Relaxed structures: Cmcm BaPd(010) on P21/m TaSe3(001)

5 cells of BaPd(010) on 3 of TaSe3(001), with [201] along [100]; the film is strained by +4.1% and −1.3% in the plane and −1.7% along its normal. The learned potential PET-MAD placed the film on the substrate, for up to three pairs of terminations. DFT then relaxed up to 6 Å on each side of the interface, with the rest of the substrate held and the rest of the film rigid, and the same atoms of each slab alone.

The interface (20 Ba, 20 Pd, 72 Se and 24 Ta atoms), relaxed in r2SCAN+rVV10:
136
Lattice="0 9.8762 0 -10.548 0 0 0 0 43.2" pbc="T T F"
Se -7.914 9.419 6.59
Se -4.398 9.419 6.59
Se -0.882 9.419 6.59
Se -7.915 6.296 7.279
Se -4.399 6.296 7.279
Se -0.883 6.296 7.279
Se -9.672 3.511 7.53
Se -6.156 3.511 7.53
Se -2.64 3.511 7.53
Ta -9.672 8.168 7.987
Ta -6.156 8.168 7.987
Ta -2.64 8.168 7.987
Ta -7.911 4.397 9.265
Ta -4.395 4.397 9.265
Ta -0.879 4.397 9.265
Se -7.912 9.16 9.667
Se -4.396 9.16 9.667
Se -0.88 9.16 9.667
Se -9.667 2.489 9.815
Se -6.151 2.489 9.815
Se -2.635 2.489 9.815
Se -9.67 6.246 9.982
Se -6.154 6.246 9.982
Se -2.638 6.246 9.982
Se -7.911 4.483 12.019
Se -4.395 4.483 12.019
Se -0.879 4.483 12.019
Se -7.911 8.241 12.119
Se -4.395 8.241 12.119
Se -0.879 8.241 12.119
Se -9.669 1.606 12.393
Se -6.153 1.606 12.393
Se -2.637 1.606 12.393
Ta -9.669 6.348 12.718
Ta -6.153 6.348 12.718
Ta -2.637 6.348 12.718
Ta -7.911 2.583 14.103
Ta -4.395 2.583 14.103
Ta -0.879 2.583 14.103
Se -7.911 7.171 14.462
Se -4.395 7.171 14.462
Se -0.879 7.171 14.462
Se -9.669 4.47 14.711
Se -6.153 4.47 14.711
Se -2.637 4.47 14.711
Se -9.669 0.929 15.185
Se -6.153 0.929 15.185
Se -2.637 0.929 15.185
Se -7.911 2.912 16.909
Se -4.395 2.912 16.909
Se -0.879 2.912 16.909
Se -7.911 9.248 17.383
Se -4.395 9.248 17.383
Se -0.879 9.248 17.383
Se -9.669 6.546 17.631
Se -6.153 6.546 17.631
Se -2.637 6.546 17.631
Ta -9.669 1.258 17.991
Ta -6.153 1.258 17.991
Ta -2.637 1.258 17.991
Ta -7.911 7.37 19.376
Ta -4.395 7.37 19.376
Ta -0.879 7.37 19.376
Se -7.911 2.236 19.701
Se -4.395 2.236 19.701
Se -0.879 2.236 19.701
Se -9.669 5.476 19.975
Se -6.153 5.476 19.975
Se -2.637 5.476 19.975
Se -9.669 9.235 20.075
Se -6.153 9.235 20.075
Se -2.637 9.235 20.075
Se -7.9 1.395 22.143
Se -4.412 1.41 22.121
Se -0.864 1.397 22.148
Se -7.914 7.525 22.136
Se -4.399 7.542 22.117
Se -0.869 7.562 22.116
Se -6.139 4.601 22.399
Se -9.669 4.517 22.481
Se -2.63 4.579 22.462
Ta -2.649 9.419 22.833
Ta -9.644 9.397 22.874
Ta -6.152 9.391 22.867
Ta -0.829 5.633 24.043
Ta -7.931 5.511 24.066
Ta -4.359 5.584 24.086
Se -0.898 0.338 24.645
Se -4.386 0.402 24.643
Se -7.859 0.364 24.665
Se -2.673 7.505 24.736
Se -6.177 7.325 24.826
Se -9.633 7.431 24.849
Se -6.084 4.035 25.324
Se -2.477 4.57 25.63
Se -9.744 4.323 25.702
Ba -9.659 1.269 27.247
Ba -3.929 2.712 27.415
Ba -1.176 7.103 27.517
Ba -5.522 8.976 27.532
Ba -7.506 5.353 27.786
Pd -10.546 4.239 28.322
Pd -2.4 0.133 28.755
Pd -6.7 2.111 28.892
Pd -4.343 6.029 28.942
Pd -8.592 8.182 28.877
Pd -2.11 4.963 29.87
Pd -4.523 1.066 30.144
Pd -8.778 3.231 30.114
Pd -0.231 9.127 30.061
Pd -6.449 7.165 30.177
Ba -1.266 2.174 30.796
Ba -9.745 6.124 30.935
Ba -7.672 0.213 31.002
Ba -5.467 4.081 30.973
Ba -3.312 8.062 30.951
Ba -4.434 1.169 33.453
Ba -8.654 3.144 33.453
Ba -2.325 5.12 33.453
Ba -6.544 7.095 33.453
Ba -0.215 9.07 33.453
Pd -7.592 0.19 34.299
Pd -1.264 2.166 34.299
Pd -5.483 4.141 34.299
Pd -9.702 6.116 34.299
Pd -3.373 8.091 34.299
Pd -9.705 1.171 35.718
Pd -3.376 3.146 35.718
Pd -7.595 5.121 35.718
Pd -1.266 7.097 35.718
Pd -5.486 9.072 35.718
Ba -2.319 0.184 36.73
Ba -6.538 2.159 36.73
Ba -0.209 4.134 36.73
Ba -4.428 6.11 36.73
Ba -8.648 8.085 36.73

The strained slab of Cmcm BaPd(010) alone (20 Ba and 20 Pd atoms), relaxed in r2SCAN+rVV10:
40
Lattice="0 9.8762 0 -10.548 0 0 0 0 22.4" pbc="T T F"
Ba -9.701 1.17 6.635
Ba -3.369 3.148 6.635
Ba -7.59 5.121 6.635
Ba -1.26 7.097 6.635
Ba -5.48 9.072 6.635
Pd -2.315 0.184 7.624
Pd -6.54 2.161 7.628
Pd -0.211 4.137 7.623
Pd -4.428 6.11 7.626
Pd -8.65 8.087 7.623
Pd -4.426 1.173 9.073
Pd -8.65 3.149 9.076
Pd -2.318 5.124 9.078
Pd -6.539 7.1 9.074
Pd -0.208 9.074 9.081
Ba -7.592 0.183 9.923
Ba -1.262 2.159 9.924
Ba -5.482 4.134 9.923
Ba -9.701 6.109 9.924
Ba -3.372 8.085 9.924
Ba -4.429 1.169 12.434
Ba -8.648 3.145 12.434
Ba -2.319 5.12 12.434
Ba -6.538 7.095 12.434
Ba -0.209 9.07 12.434
Pd -7.586 0.191 13.28
Pd -1.258 2.166 13.28
Pd -5.477 4.141 13.28
Pd -9.696 6.117 13.28
Pd -3.367 8.092 13.28
Pd -9.699 1.171 14.699
Pd -3.37 3.146 14.699
Pd -7.589 5.122 14.699
Pd -1.26 7.097 14.699
Pd -5.48 9.072 14.699
Ba -2.313 0.184 15.711
Ba -6.532 2.159 15.711
Ba -0.203 4.135 15.711
Ba -4.423 6.11 15.711
Ba -8.642 8.085 15.711
